Relaxed crystal structures

SrCoOS (P63mc), relaxed in r2SCAN:
{"group": "P6_3mc", "cell": {"a": 3.909, "c": 11.181}, "sites": [["Sr", "2b", "1/3", "2/3", 0.245], ["Co", "2a", 0, 0, 0.0079], ["S", "2b", "1/3", "2/3", 0.9426], ["O", "2a", 0, 0, 0.1727]]}

SrFe2O2S2 (P-3m1), relaxed in r2SCAN:
{"group": "P-3m1", "cell": {"a": 3.734, "c": 11.061}, "sites": [["Sr", "1a", 0, 0, 0], ["O", "2d", "1/3", "2/3", 0.1141], ["Fe", "2d", "1/3", "2/3", 0.2752], ["S", "2d", "2/3", "1/3", 0.3509]]}

SrMnOS (P63mc), relaxed in r2SCAN:
{"group": "P6_3mc", "cell": {"a": 3.968, "c": 11.61}, "sites": [["Sr", "2b", "1/3", "2/3", 0.2376], ["Mn", "2a", 0, 0, 0.0043], ["S", "2b", "1/3", "2/3", 0.9287], ["O", "2a", 0, 0, 0.1693]]}

SrCaMn2O2S2 (P3m1), relaxed in r2SCAN:
{"group": "P3m1", "cell": {"a": 3.871, "c": 11.584}, "sites": [["Sr", "1b", "1/3", "2/3", 0.2442], ["Ca", "1c", "2/3", "1/3", 0.7438], ["Mn", "1a", 0, 0, 0.0037], ["Mn", "1a", 0, 0, 0.5181], ["O", "1a", 0, 0, 0.1697], ["O", "1a", 0, 0, 0.6838], ["S", "1c", "2/3", "1/3", 0.4366], ["S", "1b", "1/3", "2/3", 0.9215]]}
